Relaxed structures: P6422 TaSi2(10-10) on I41/amd CaCrO4(100)

3 cells of TaSi2(10-10) on 2 of CaCrO4(100), with [0001] along [001]; the film is strained by +0.9% and −4.5% in the plane and +1.2% along its normal. The learned potential PET-MAD placed the film on the substrate, for up to three pairs of terminations. DFT then relaxed up to 6 Å on each side of the interface, with the rest of the substrate held and the rest of the film rigid, and the same atoms of each slab alone.

The interface (20 Ca, 20 Cr, 80 O, 54 Si and 27 Ta atoms), relaxed in r2SCAN+rVV10:
201
Lattice="6.2562 0 0 0 14.4345 0 0 0 43.2" pbc="T T F"
O 2.572 3.602 6.78
O 2.122 7.202 6.779
O 2.572 10.819 6.78
O 2.122 14.42 6.779
O 4.175 1.289 7.954
O 0.521 2.297 7.957
Cr 1.538 3.598 8.01
O 0.517 4.896 7.967
O 4.177 5.907 7.97
Cr 3.156 7.206 8.009
O 4.175 8.507 7.954
O 0.521 9.514 7.957
Cr 1.538 10.815 8.01
O 0.517 12.114 7.967
O 4.177 13.124 7.97
Cr 3.156 14.424 8.009
Ca 4.638 3.598 8.13
Ca 0.053 7.207 8.129
Ca 4.638 10.815 8.13
Ca 0.053 14.424 8.129
O 2.506 3.594 9.349
O 2.188 7.212 9.349
O 2.506 10.811 9.349
O 2.188 14.43 9.349
O 5.704 0.003 10.358
O 5.249 3.6 10.358
O 5.704 7.22 10.358
O 5.249 10.817 10.358
Ca 3.116 3.607 11.637
Ca 1.578 7.215 11.635
Ca 3.116 10.824 11.637
Ca 1.578 14.433 11.635
Cr 4.701 -0.001 11.657
O 3.702 1.297 11.661
O 0.99 2.306 11.668
Cr 6.25 3.605 11.658
O 0.987 4.906 11.658
O 3.708 5.914 11.657
Cr 4.701 7.216 11.657
O 3.702 8.514 11.661
O 0.99 9.523 11.668
Cr 6.25 10.822 11.658
O 0.987 12.124 11.658
O 3.708 13.132 11.657
O 5.702 0 12.951
O 5.247 3.609 12.951
O 5.702 7.217 12.951
O 5.247 10.826 12.951
O 2.119 0 13.941
O 2.574 3.609 13.941
O 2.119 7.217 13.941
O 2.574 10.826 13.941
Ca 0 0 15.25
Cr 3.128 0 15.25
O 4.138 1.309 15.25
O 0.554 2.299 15.25
Cr 1.564 3.609 15.25
Ca 4.692 3.609 15.25
O 0.554 4.918 15.25
O 4.138 5.908 15.25
Ca 0 7.217 15.25
Cr 3.128 7.217 15.25
O 4.138 8.527 15.25
O 0.554 9.516 15.25
Cr 1.564 10.826 15.25
Ca 4.692 10.826 15.25
O 0.554 12.135 15.25
O 4.138 13.125 15.25
O 2.119 0 16.56
O 2.574 3.609 16.56
O 2.119 7.217 16.56
O 2.574 10.826 16.56
O 5.702 0 17.549
O 5.247 3.609 17.549
O 5.702 7.217 17.549
O 5.247 10.826 17.549
O 3.623 5.898 18.76
Ca 1.48 7.221 18.758
Cr 4.606 7.211 18.764
O 3.621 8.521 18.771
Ca 3.123 10.832 18.835
Cr 0.001 10.858 18.84
O 1.022 12.14 18.804
O 3.692 13.133 18.82
Cr 4.707 14.417 18.845
Ca 1.592 -0.001 18.86
O 3.712 1.294 18.911
O 0.958 2.3 18.921
Ca 3.063 3.596 18.876
Cr 6.199 3.595 18.889
O 0.957 4.884 18.924
O 0.977 9.545 18.884
O 5.589 7.217 20.065
O 5.734 14.341 20.14
O 5.167 3.609 20.192
O 5.281 10.924 20.173
O 1.927 7.138 20.99
O 2.596 10.876 21.174
O 2.15 14.229 21.267
O 2.382 3.387 21.692
O 4.018 5.838 22.114
Ca 6.053 7.097 22.189
O 4.324 1.197 22.331
Cr 2.971 7.097 22.264
O 3.938 8.427 22.34
O 0.314 9.316 22.349
Cr 1.543 10.41 22.348
Ca 0.088 14.064 22.295
Ca 4.629 10.692 22.375
Ca 4.567 3.573 22.46
Cr 3.307 14.354 22.458
O 4.273 13.001 22.639
Cr 1.452 3.539 23.036
O 0.537 2.01 23.144
O 0.221 4.863 23.223
O 0.698 11.843 23.167
O 1.842 7.051 23.561
O 2.553 10.193 23.93
O 2.407 0.16 23.985
O 2.729 4.521 24.045
Ta 0.876 5.91 24.907
Ta 0.799 1.396 25.026
Ta 0.822 11.04 25.017
Si 4.984 7.047 25.477
Si 4.871 2.327 25.646
Si 2.906 9.772 25.568
Si 4.842 11.919 25.582
Si 2.86 0.1 25.681
Si 2.971 4.749 25.69
Si 0.787 8.477 26.103
Si 0.766 3.66 26.237
Si 0.742 13.369 26.185
Ta 2.923 7.266 26.944
Ta 4.969 9.63 27.025
Ta 2.833 12.111 27.018
Ta 4.944 0.052 27.07
Ta 2.853 2.447 27.064
Ta 4.999 4.867 27.122
Si 0.836 6.091 27.8
Si 0.773 10.884 27.829
Si 0.769 1.266 27.86
Si 4.995 7.21 28.406
Si 2.878 9.77 28.43
Si 4.96 12.021 28.411
Si 2.858 0.142 28.477
Si 4.973 2.413 28.453
Si 2.884 4.957 28.468
Ta 0.806 3.676 29.123
Ta 0.804 8.492 29.093
Ta 0.784 13.288 29.116
Si 2.901 7.22 29.72
Si 4.962 9.746 29.748
Si 2.883 12.016 29.748
Si 4.96 0.127 29.762
Si 2.886 2.394 29.765
Si 4.972 4.949 29.772
Si 0.792 1.269 30.433
Si 0.805 6.096 30.41
Si 0.791 10.89 30.423
Ta 2.882 0.07 31.198
Ta 4.967 2.477 31.2
Ta 2.882 4.882 31.198
Ta 4.967 7.289 31.2
Ta 2.882 9.693 31.198
Ta 4.967 12.1 31.2
Si 0.798 3.679 31.968
Si 0.798 8.491 31.968
Si 0.798 13.302 31.968
Si 4.981 0.027 32.606
Si 2.871 2.522 32.608
Si 4.981 4.838 32.606
Si 2.871 7.334 32.608
Si 4.981 9.65 32.606
Si 2.871 12.145 32.608
Ta 0.795 1.274 33.257
Ta 0.795 6.086 33.257
Ta 0.795 10.897 33.257
Si 4.978 2.571 33.897
Si 2.872 4.79 33.895
Si 4.978 7.382 33.897
Si 2.872 9.602 33.895
Si 4.978 12.194 33.897
Si 2.872 14.413 33.895
Si 0.796 3.677 34.769
Si 0.796 8.489 34.769
Si 0.796 13.3 34.769
Ta 4.94 0.145 35.319
Ta 2.912 2.408 35.322
Ta 4.94 4.957 35.319
Ta 2.912 7.219 35.322
Ta 4.94 9.768 35.319
Ta 2.912 12.031 35.322
Si 0.797 1.277 36.113
Si 0.797 6.088 36.113
Si 0.797 10.9 36.113
Si 5.195 2.691 36.575
Si 2.666 4.678 36.569
Si 5.195 7.503 36.575
Si 2.666 9.49 36.569
Si 5.195 12.314 36.575
Si 2.666 14.301 36.569

The strained slab of P6422 TaSi2(10-10) alone (54 Si and 27 Ta atoms), relaxed in r2SCAN+rVV10:
81
Lattice="6.2562 0 0 0 14.4345 0 0 0 25.6" pbc="T T F"
Ta 0.715 1.221 7.083
Ta 0.715 6.032 7.083
Ta 0.715 10.844 7.083
Si 2.91 0.166 7.364
Si 4.779 2.282 7.368
Si 2.91 4.978 7.364
Si 4.779 7.094 7.368
Si 2.91 9.79 7.364
Si 4.779 11.905 7.368
Si 0.715 3.627 8.053
Si 0.715 8.438 8.053
Si 0.715 13.25 8.053
Ta 4.899 0.01 8.908
Ta 2.789 2.434 8.909
Ta 4.899 4.822 8.908
Ta 2.788 7.246 8.909
Ta 4.899 9.633 8.908
Ta 2.788 12.057 8.909
Si 0.716 1.222 9.733
Si 0.716 6.033 9.733
Si 0.716 10.845 9.733
Si 2.792 0.081 10.297
Si 4.896 2.363 10.298
Si 2.792 4.892 10.297
Si 4.896 7.174 10.298
Si 2.791 9.704 10.297
Si 4.896 11.986 10.298
Ta 0.716 3.628 11.008
Ta 0.716 8.439 11.008
Ta 0.716 13.251 11.008
Si 4.876 0.094 11.626
Si 2.812 2.351 11.626
Si 4.876 4.906 11.626
Si 2.812 7.162 11.626
Si 4.876 9.717 11.626
Si 2.812 11.974 11.626
Si 0.715 1.222 12.318
Si 0.715 6.034 12.318
Si 0.715 10.845 12.318
Ta 2.801 0.019 13.075
Ta 4.886 2.426 13.076
Ta 2.801 4.83 13.075
Ta 4.886 7.237 13.076
Ta 2.801 9.642 13.075
Ta 4.886 12.049 13.076
Si 0.717 3.628 13.845
Si 0.717 8.44 13.845
Si 0.717 13.251 13.845
Si 2.79 2.471 14.485
Si 4.9 4.787 14.482
Si 2.79 7.282 14.485
Si 4.9 9.598 14.482
Si 2.79 12.094 14.485
Si 4.9 14.41 14.482
Ta 0.714 1.223 15.133
Ta 0.714 6.034 15.133
Ta 0.714 10.846 15.133
Si 4.897 2.52 15.773
Si 2.791 4.739 15.772
Si 4.897 7.331 15.773
Si 2.791 9.551 15.772
Si 4.897 12.143 15.773
Si 2.791 14.362 15.772
Si 0.715 3.626 16.645
Si 0.715 8.438 16.645
Si 0.715 13.249 16.645
Ta 4.859 0.094 17.195
Ta 2.831 2.357 17.198
Ta 4.859 4.906 17.195
Ta 2.831 7.168 17.198
Ta 4.859 9.717 17.195
Ta 2.831 11.98 17.198
Si 0.716 1.225 17.989
Si 0.716 6.037 17.989
Si 0.716 10.848 17.989
Si 2.584 4.627 18.445
Si 2.584 9.438 18.445
Si 2.584 14.25 18.445
Si 5.114 2.64 18.451
Si 5.114 7.451 18.451
Si 5.114 12.263 18.451

The interface (20 Ca, 20 Cr, 80 O, 54 Si and 27 Ta atoms), relaxed in r2SCAN+rVV10:
201
Lattice="6.2562 0 0 0 14.4345 0 0 0 43.2" pbc="T T F"
O 2.572 3.602 6.572
O 2.122 7.202 6.571
O 2.572 10.819 6.572
O 2.122 14.42 6.571
O 4.175 1.289 7.745
O 0.521 2.297 7.749
O 4.175 8.507 7.745
O 0.521 9.514 7.749
Cr 1.538 3.598 7.802
O 0.517 4.896 7.758
O 4.177 5.907 7.762
Cr 3.156 7.206 7.801
Cr 1.538 10.815 7.802
O 0.517 12.114 7.758
O 4.177 13.124 7.762
Cr 3.156 14.424 7.801
Ca 4.638 3.598 7.921
Ca 0.053 7.207 7.921
Ca 4.638 10.815 7.921
Ca 0.053 14.424 7.921
O 2.506 3.594 9.141
O 2.188 7.212 9.141
O 2.506 10.811 9.141
O 2.188 14.43 9.141
O 5.704 0.003 10.15
O 5.249 3.6 10.15
O 5.704 7.22 10.15
O 5.249 10.817 10.15
Cr 4.701 -0.001 11.449
Ca 3.116 3.607 11.429
Cr 6.25 3.605 11.45
O 0.987 4.906 11.45
O 3.708 5.914 11.449
Ca 1.578 7.215 11.427
Cr 4.701 7.216 11.449
Ca 3.116 10.824 11.429
Cr 6.25 10.822 11.45
O 0.987 12.124 11.45
O 3.708 13.132 11.449
Ca 1.578 14.433 11.427
O 3.702 1.297 11.453
O 0.99 2.306 11.46
O 3.702 8.514 11.453
O 0.99 9.523 11.46
O 5.702 0 12.743
O 5.247 3.609 12.743
O 5.702 7.217 12.743
O 5.247 10.826 12.743
O 2.119 0 13.733
O 2.574 3.609 13.733
O 2.119 7.217 13.733
O 2.574 10.826 13.733
Ca 0 0 15.042
Cr 3.128 0 15.042
O 4.138 1.309 15.042
O 0.554 2.299 15.042
Cr 1.564 3.609 15.042
Ca 4.692 3.609 15.042
O 0.554 4.918 15.042
O 4.138 5.908 15.042
Ca 0 7.217 15.042
Cr 3.128 7.217 15.042
O 4.138 8.527 15.042
O 0.554 9.516 15.042
Cr 1.564 10.826 15.042
Ca 4.692 10.826 15.042
O 0.554 12.135 15.042
O 4.138 13.125 15.042
O 2.119 0 16.352
O 2.574 3.609 16.352
O 2.119 7.217 16.352
O 2.574 10.826 16.352
O 5.702 0 17.341
O 5.247 3.609 17.341
O 5.702 7.217 17.341
O 5.247 10.826 17.341
Ca 1.577 0.006 18.642
O 1.011 2.31 18.625
Cr 0.016 3.614 18.618
Ca 3.147 3.614 18.615
O 1.009 4.918 18.619
Ca 1.565 7.228 18.627
Cr 4.693 7.244 18.631
O 3.685 8.536 18.609
Ca 3.11 10.835 18.635
Cr 6.24 10.835 18.645
O 0.984 12.133 18.645
O 3.688 13.133 18.635
Cr 4.7 14.424 18.636
O 3.711 1.296 18.661
O 3.704 5.938 18.669
O 0.987 9.539 18.656
O 5.27 3.617 19.916
O 5.699 7.29 19.935
O 5.71 14.395 19.938
O 5.236 10.839 19.957
O 2.584 3.618 20.895
O 2.142 7.327 20.947
O 2.144 0.021 20.992
O 2.538 10.889 20.973
O 4.293 1.396 22.096
Ca 4.697 3.687 22.118
O 0.551 4.975 22.134
O 4.247 5.965 22.143
Ca 0.021 7.247 22.146
Ca 0.051 0.099 22.15
Cr 3.218 0.165 22.234
Cr 1.569 3.681 22.185
Cr 3.174 7.211 22.219
Cr 1.461 10.883 22.218
Ca 4.621 10.891 22.199
O 0.553 2.385 22.278
O 0.471 9.56 22.318
O 0.455 12.189 22.331
O 4.108 8.545 22.48
O 4.124 13.243 22.491
O 2.563 3.751 23.489
O 2.227 0.535 23.623
O 2.095 6.853 23.558
O 2.539 10.873 23.619
Si 2.203 1.151 25.187
Si 2.227 6.304 25.155
Si 5.849 4.045 25.268
Si 6.001 8.867 25.28
Si 2.31 10.923 25.28
Si 6.024 13.625 25.28
Si 4.049 2.592 25.819
Si 4.118 7.538 25.905
Si 4.138 12.332 25.912
Ta 6.25 1.519 26.546
Ta 1.924 3.851 26.51
Ta 0 6.322 26.547
Ta 1.969 8.66 26.632
Ta 0.017 11.141 26.59
Ta 1.976 13.398 26.657
Si 4.103 0.251 27.223
Si 4.099 5.03 27.168
Si 4.114 9.897 27.212
Si 2.025 1.35 28.013
Si 6.157 3.949 27.99
Si 2.035 6.168 27.997
Si 6.153 8.778 28.012
Si 6.155 13.593 28.017
Si 2.041 10.974 28.057
Ta 4.085 2.662 28.65
Ta 4.092 7.476 28.656
Ta 4.098 12.296 28.676
Si 6.177 1.413 29.293
Si 1.999 3.924 29.265
Si 6.18 6.213 29.282
Si 2.005 8.731 29.305
Si 6.178 11.029 29.305
Si 2.006 13.552 29.312
Si 4.095 0.264 29.947
Si 4.092 5.067 29.931
Si 4.094 9.881 29.946
Ta 2.006 1.464 30.743
Ta 6.178 3.869 30.741
Ta 2.006 6.276 30.743
Ta 6.178 8.68 30.741
Ta 2.006 11.087 30.743
Ta 6.178 13.492 30.741
Si 4.093 2.668 31.507
Si 4.093 7.479 31.507
Si 4.093 12.291 31.507
Si 6.186 1.525 32.164
Si 1.998 3.808 32.163
Si 6.186 6.337 32.164
Si 1.998 8.62 32.163
Si 6.186 11.148 32.164
Si 1.998 13.431 32.163
Ta 4.09 0.261 32.78
Ta 4.09 5.073 32.78
Ta 4.09 9.884 32.78
Si 2.012 1.489 33.52
Si 6.17 3.845 33.519
Si 2.012 6.3 33.52
Si 6.17 8.657 33.519
Si 2.012 11.112 33.52
Si 6.17 13.468 33.519
Si 4.092 2.666 34.061
Si 4.092 7.478 34.061
Si 4.092 12.289 34.061
Ta 6.154 1.488 34.892
Ta 2.03 3.846 34.885
Ta 6.154 6.299 34.892
Ta 2.03 8.658 34.885
Ta 6.154 11.111 34.892
Ta 2.03 13.469 34.885
Si 4.09 0.259 35.767
Si 4.09 5.071 35.767
Si 4.09 9.882 35.767
Si 1.921 1.523 36.403
Si 0.02 3.809 36.407
Si 1.921 6.334 36.403
Si 0.02 8.62 36.407
Si 1.921 11.146 36.403
Si 0.02 13.432 36.407
Ta 4.099 2.664 36.68
Ta 4.099 7.476 36.68
Ta 4.099 12.287 36.68

The strained slab of P6422 TaSi2(10-10) alone (54 Si and 27 Ta atoms), relaxed in r2SCAN+rVV10:
81
Lattice="6.2562 0 0 0 14.4345 0 0 0 25.6" pbc="T T F"
Si 2.264 1.27 7.06
Si 5.952 4.06 7.06
Si 2.264 6.081 7.06
Si 5.952 8.872 7.06
Si 2.264 10.892 7.06
Si 5.952 13.683 7.06
Si 4.108 2.665 7.583
Si 4.108 7.477 7.583
Si 4.108 12.288 7.583
Ta 6.245 1.535 8.352
Ta 1.97 3.794 8.352
Ta 6.245 6.347 8.352
Ta 1.97 8.606 8.352
Ta 6.245 11.158 8.352
Ta 1.97 13.417 8.352
Si 4.108 0.259 8.997
Si 4.108 5.071 8.997
Si 4.108 9.882 8.997
Si 2.049 1.364 9.767
Si 6.166 3.966 9.767
Si 2.049 6.175 9.767
Si 6.166 8.777 9.767
Si 2.049 10.987 9.767
Si 6.166 13.589 9.767
Ta 4.107 2.665 10.443
Ta 4.107 7.476 10.443
Ta 4.107 12.288 10.443
Si 6.195 1.401 11.065
Si 2.02 3.928 11.065
Si 6.195 6.212 11.065
Si 2.02 8.74 11.065
Si 6.195 11.024 11.065
Si 2.02 13.551 11.065
Si 4.107 0.259 11.725
Si 4.107 5.071 11.725
Si 4.107 9.882 11.725
Ta 2.021 1.462 12.518
Ta 6.193 3.866 12.516
Ta 2.021 6.273 12.518
Ta 6.193 8.678 12.516
Ta 2.021 11.085 12.518
Ta 6.193 13.489 12.516
Si 4.108 2.666 13.282
Si 4.108 7.477 13.282
Si 4.108 12.289 13.282
Si 6.201 1.523 13.939
Si 2.012 3.806 13.938
Si 6.201 6.335 13.939
Si 2.012 8.618 13.938
Si 6.201 11.146 13.939
Si 2.012 13.429 13.938
Ta 4.105 0.259 14.555
Ta 4.105 5.07 14.555
Ta 4.105 9.882 14.555
Si 2.027 1.487 15.294
Si 6.185 3.843 15.294
Si 2.027 6.298 15.294
Si 6.185 8.655 15.294
Si 2.027 11.11 15.294
Si 6.185 13.466 15.294
Si 4.107 2.664 15.836
Si 4.107 7.476 15.836
Si 4.107 12.287 15.836
Ta 6.169 1.486 16.666
Ta 2.045 3.844 16.66
Ta 6.169 6.297 16.666
Ta 2.045 8.656 16.66
Ta 6.169 11.109 16.666
Ta 2.045 13.467 16.66
Si 4.105 0.257 17.542
Si 4.105 5.069 17.542
Si 4.105 9.88 17.542
Si 1.936 1.521 18.178
Si 0.035 3.807 18.182
Si 1.936 6.332 18.178
Si 0.035 8.618 18.182
Si 1.936 11.144 18.178
Si 0.035 13.43 18.182
Ta 4.114 2.662 18.455
Ta 4.114 7.474 18.455
Ta 4.114 12.285 18.455
